Relaxed structures: Cu(001) on LaInO3(010) (orthorhombic perovskite structure)

The metal film is strained to fit the substrate, and the learned potential PET-MAD placed it. DFT then relaxed the substrate's upper half and the film's two nearest planes, with the rest of the film rigid.

The interface (64 Cu, 12 In, 12 La and 36 O atoms), relaxed in r2SCAN+rVV10:
124
Lattice="5.7177 0 0 0 17.8028 0 0 0 26.4674" pbc="T T F"
O 5.253 2.926 5.5
O 5.253 8.86 5.5
O 5.253 14.795 5.5
In 3.535 3.73 5.789
In 3.535 9.665 5.789
In 3.535 15.599 5.789
O 2.039 4.928 6.156
O 2.039 10.862 6.156
O 2.039 16.796 6.156
La 0.484 3.444 7.538
La 0.484 9.379 7.538
La 0.484 15.313 7.538
O 3.12 2.696 7.614
O 3.12 8.63 7.614
O 3.12 14.564 7.614
O 5.035 5.474 7.747
O 5.035 11.409 7.747
O 5.035 17.343 7.747
La 2.913 0.349 7.884
La 2.913 6.284 7.884
La 2.913 12.218 7.884
O 1.119 1.79 9.297
O 1.74 4.758 9.297
O 1.119 7.725 9.297
O 1.74 10.692 9.297
O 1.119 13.659 9.297
O 1.74 16.626 9.297
In 0.024 5.937 9.752
In 0.024 11.863 9.776
In 2.837 14.831 9.849
In 0.013 17.785 9.758
In 2.83 2.967 9.852
In 2.856 8.905 9.853
O 3.971 1.165 10.272
O 3.992 7.115 10.309
O 3.973 13.02 10.284
O 4.541 4.204 10.396
O 4.543 16.048 10.408
O 4.56 10.13 10.456
O 0.759 0.266 11.808
La 5.611 2.619 11.812
O 2.065 3.396 11.823
O 0.773 6.292 11.789
O 2.097 15.157 11.838
La 3.093 5.496 11.922
La 5.69 8.626 11.882
O 2.148 9.261 11.855
La 3.049 11.476 11.946
O 0.763 12.106 11.863
La 5.62 14.516 11.872
La 3.037 17.336 11.932
O 4.136 1.093 13.415
O 4.706 4.124 13.414
O 4.233 12.93 13.456
O 4.688 15.997 13.516
In 0.304 5.723 13.701
O 4.195 6.903 13.777
O 4.912 9.994 13.773
In 0.143 17.732 13.765
In 0.273 11.868 13.906
Cu 0.657 9.651 15.171
Cu 3.616 0.998 15.265
Cu 4.752 3.668 15.325
Cu 3.38 5.743 15.273
Cu 1.991 7.686 15.261
Cu 3.722 9.593 15.318
Cu 4.116 13.171 15.356
Cu 5.228 15.79 15.407
Cu 2.352 3.063 15.543
Cu 5.213 7.448 15.527
Cu 2.859 15.214 15.48
Cu 2.194 11.621 15.607
Cu 0.908 13.787 15.64
Cu 0.382 1.66 15.674
Cu 1.668 17.305 15.676
Cu 1.135 5.148 15.875
Cu 2.068 9.755 17.173
Cu 4.188 2.264 17.285
Cu 4.893 5.569 17.292
Cu 3.48 7.697 17.265
Cu 5.455 9.072 17.342
Cu 4.023 11.226 17.257
Cu 0.509 12.152 17.349
Cu 2.665 13.393 17.335
Cu 4.815 14.448 17.341
Cu 1.232 15.592 17.321
Cu 3.434 16.749 17.283
Cu 5.554 17.797 17.329
Cu 2.077 1.175 17.35
Cu 0.593 3.365 17.369
Cu 2.812 4.493 17.396
Cu 1.192 6.909 17.402
Cu 3.772 0.59 19.132
Cu 0.199 1.703 19.132
Cu 2.343 2.816 19.132
Cu 4.487 3.928 19.132
Cu 0.913 5.041 19.132
Cu 3.057 6.154 19.132
Cu 5.202 7.266 19.132
Cu 1.628 8.379 19.132
Cu 3.772 9.492 19.132
Cu 0.199 10.604 19.132
Cu 2.343 11.717 19.132
Cu 4.487 12.83 19.132
Cu 0.913 13.942 19.132
Cu 3.057 15.055 19.132
Cu 5.202 16.168 19.132
Cu 1.628 17.28 19.132
Cu 5.559 0.034 20.913
Cu 1.985 1.146 20.913
Cu 4.13 2.259 20.913
Cu 0.556 3.372 20.913
Cu 2.7 4.485 20.913
Cu 4.844 5.597 20.913
Cu 1.271 6.71 20.913
Cu 3.415 7.823 20.913
Cu 5.559 8.935 20.913
Cu 1.985 10.048 20.913
Cu 4.13 11.161 20.913
Cu 0.556 12.273 20.913
Cu 2.7 13.386 20.913
Cu 4.844 14.499 20.913
Cu 1.271 15.611 20.913
Cu 3.415 16.724 20.913

The substrate's slab alone (12 In, 12 La and 36 O atoms), relaxed in r2SCAN+rVV10:
60
Lattice="5.7177 0 0 0 17.8028 0 0 0 26.4674" pbc="T T F"
O 5.253 2.926 5.5
O 5.253 8.86 5.5
O 5.253 14.795 5.5
In 3.535 3.73 5.789
In 3.535 9.665 5.789
In 3.535 15.599 5.789
O 2.039 4.928 6.156
O 2.039 10.862 6.156
O 2.039 16.796 6.156
La 0.484 3.444 7.538
La 0.484 9.379 7.538
La 0.484 15.313 7.538
O 3.12 2.696 7.614
O 3.12 8.63 7.614
O 3.12 14.564 7.614
O 5.035 5.474 7.747
O 5.035 11.409 7.747
O 5.035 17.343 7.747
La 2.913 0.349 7.884
La 2.913 6.284 7.884
La 2.913 12.218 7.884
O 1.119 1.79 9.297
O 1.74 4.758 9.297
O 1.119 7.725 9.297
O 1.74 10.692 9.297
O 1.119 13.659 9.297
O 1.74 16.626 9.297
In 2.891 2.973 9.823
In 5.714 5.928 9.762
In 2.893 8.908 9.821
In 5.713 11.862 9.763
In 2.891 14.841 9.822
In 5.713 17.796 9.763
O 3.943 1.131 10.171
O 3.944 7.065 10.168
O 3.942 12.999 10.169
O 4.587 4.193 10.47
O 4.588 10.127 10.47
O 4.588 16.061 10.469
La 2.858 5.598 11.738
La 2.854 11.531 11.738
La 2.859 17.462 11.741
O 2.196 3.315 11.783
O 2.201 9.245 11.782
O 2.196 15.178 11.783
O 0.647 0.268 11.929
O 0.646 6.202 11.928
O 0.642 12.134 11.927
La 5.699 2.634 11.953
La 5.703 8.571 11.954
La 5.697 14.502 11.955
O 4.023 0.923 13.382
O 4.027 6.861 13.384
O 4.022 12.793 13.381
In 5.459 5.605 13.792
In 5.456 11.541 13.797
In 5.463 17.479 13.797
O 0.053 3.723 13.972
O 0.087 9.664 13.971
O 0.051 15.596 13.968

The substrate's slab alone (12 In, 12 La and 36 O atoms), relaxed in r2SCAN+rVV10:
60
Lattice="5.7177 0 0 0 17.8028 0 0 0 26.4674" pbc="T T F"
O 5.253 2.926 5.5
O 5.253 8.86 5.5
O 5.253 14.795 5.5
In 3.535 3.73 5.789
In 3.535 9.665 5.789
In 3.535 15.599 5.789
O 2.039 4.928 6.156
O 2.039 10.862 6.156
O 2.039 16.796 6.156
La 0.484 3.444 7.538
La 0.484 9.379 7.538
La 0.484 15.313 7.538
O 3.12 2.696 7.614
O 3.12 8.63 7.614
O 3.12 14.564 7.614
O 5.035 5.474 7.747
O 5.035 11.409 7.747
O 5.035 17.343 7.747
La 2.913 0.349 7.884
La 2.913 6.284 7.884
La 2.913 12.218 7.884
O 1.119 1.79 9.297
O 1.74 4.758 9.297
O 1.119 7.725 9.297
O 1.74 10.692 9.297
O 1.119 13.659 9.297
O 1.74 16.626 9.297
In 2.851 2.963 9.847
In 0.025 5.93 9.758
In 2.851 8.898 9.847
In 0.025 11.864 9.758
In 2.851 14.832 9.847
In 0.025 17.799 9.758
O 3.977 1.147 10.218
O 3.977 7.081 10.218
O 3.977 13.015 10.218
O 4.561 4.205 10.392
O 4.561 10.139 10.392
O 4.561 16.074 10.392
O 2.133 3.338 11.81
O 2.133 9.272 11.81
O 2.133 15.206 11.81
O 0.802 0.295 11.916
La 5.619 2.653 11.877
La 3.017 5.516 11.858
O 0.802 6.229 11.916
La 5.619 8.587 11.877
La 3.017 11.451 11.858
O 0.802 12.164 11.916
La 5.619 14.521 11.877
La 3.017 17.385 11.858
O 4.156 1.125 13.329
O 4.156 7.059 13.329
O 4.156 12.993 13.329
O 4.881 3.987 13.606
O 4.88 9.922 13.606
O 4.881 15.856 13.606
In 5.608 5.784 13.747
In 5.608 11.718 13.747
In 5.608 17.652 13.747

The strained film alone (64 Cu atoms), relaxed in r2SCAN+rVV10:
64
Lattice="5.7177 0 0 0 17.8028 0 0 0 26.4674" pbc="T T F"
Cu 0.303 0.71 15.964
Cu 2.447 1.823 15.964
Cu 4.592 2.936 15.964
Cu 1.018 4.048 15.964
Cu 3.162 5.161 15.964
Cu 5.306 6.274 15.964
Cu 1.733 7.387 15.964
Cu 3.877 8.499 15.964
Cu 0.303 9.612 15.964
Cu 2.447 10.725 15.964
Cu 4.592 11.837 15.964
Cu 1.018 12.95 15.964
Cu 3.162 14.063 15.964
Cu 5.306 15.175 15.964
Cu 1.733 16.288 15.964
Cu 3.877 17.401 15.964
Cu 2.09 0.154 17.711
Cu 4.234 1.267 17.711
Cu 0.66 2.379 17.711
Cu 2.804 3.492 17.711
Cu 4.948 4.605 17.711
Cu 1.375 5.718 17.711
Cu 3.519 6.83 17.711
Cu 5.663 7.943 17.711
Cu 2.09 9.056 17.711
Cu 4.234 10.168 17.711
Cu 0.66 11.281 17.711
Cu 2.804 12.394 17.711
Cu 4.948 13.506 17.711
Cu 1.375 14.619 17.711
Cu 3.519 15.732 17.711
Cu 5.663 16.844 17.711
Cu 0.302 0.711 19.533
Cu 2.446 1.823 19.533
Cu 4.591 2.936 19.533
Cu 1.017 4.049 19.533
Cu 3.161 5.162 19.533
Cu 5.305 6.274 19.533
Cu 1.732 7.387 19.533
Cu 3.876 8.5 19.533
Cu 0.302 9.612 19.533
Cu 2.446 10.725 19.533
Cu 4.591 11.838 19.533
Cu 1.017 12.95 19.533
Cu 3.161 14.063 19.533
Cu 5.305 15.176 19.533
Cu 1.732 16.288 19.533
Cu 3.876 17.401 19.533
Cu 2.089 0.154 21.313
Cu 4.233 1.267 21.313
Cu 0.66 2.38 21.313
Cu 2.804 3.492 21.313
Cu 4.948 4.605 21.313
Cu 1.374 5.718 21.313
Cu 3.519 6.831 21.313
Cu 5.663 7.943 21.313
Cu 2.089 9.056 21.313
Cu 4.233 10.169 21.313
Cu 0.66 11.281 21.313
Cu 2.804 12.394 21.313
Cu 4.948 13.507 21.313
Cu 1.374 14.619 21.313
Cu 3.519 15.732 21.313
Cu 5.663 16.845 21.313
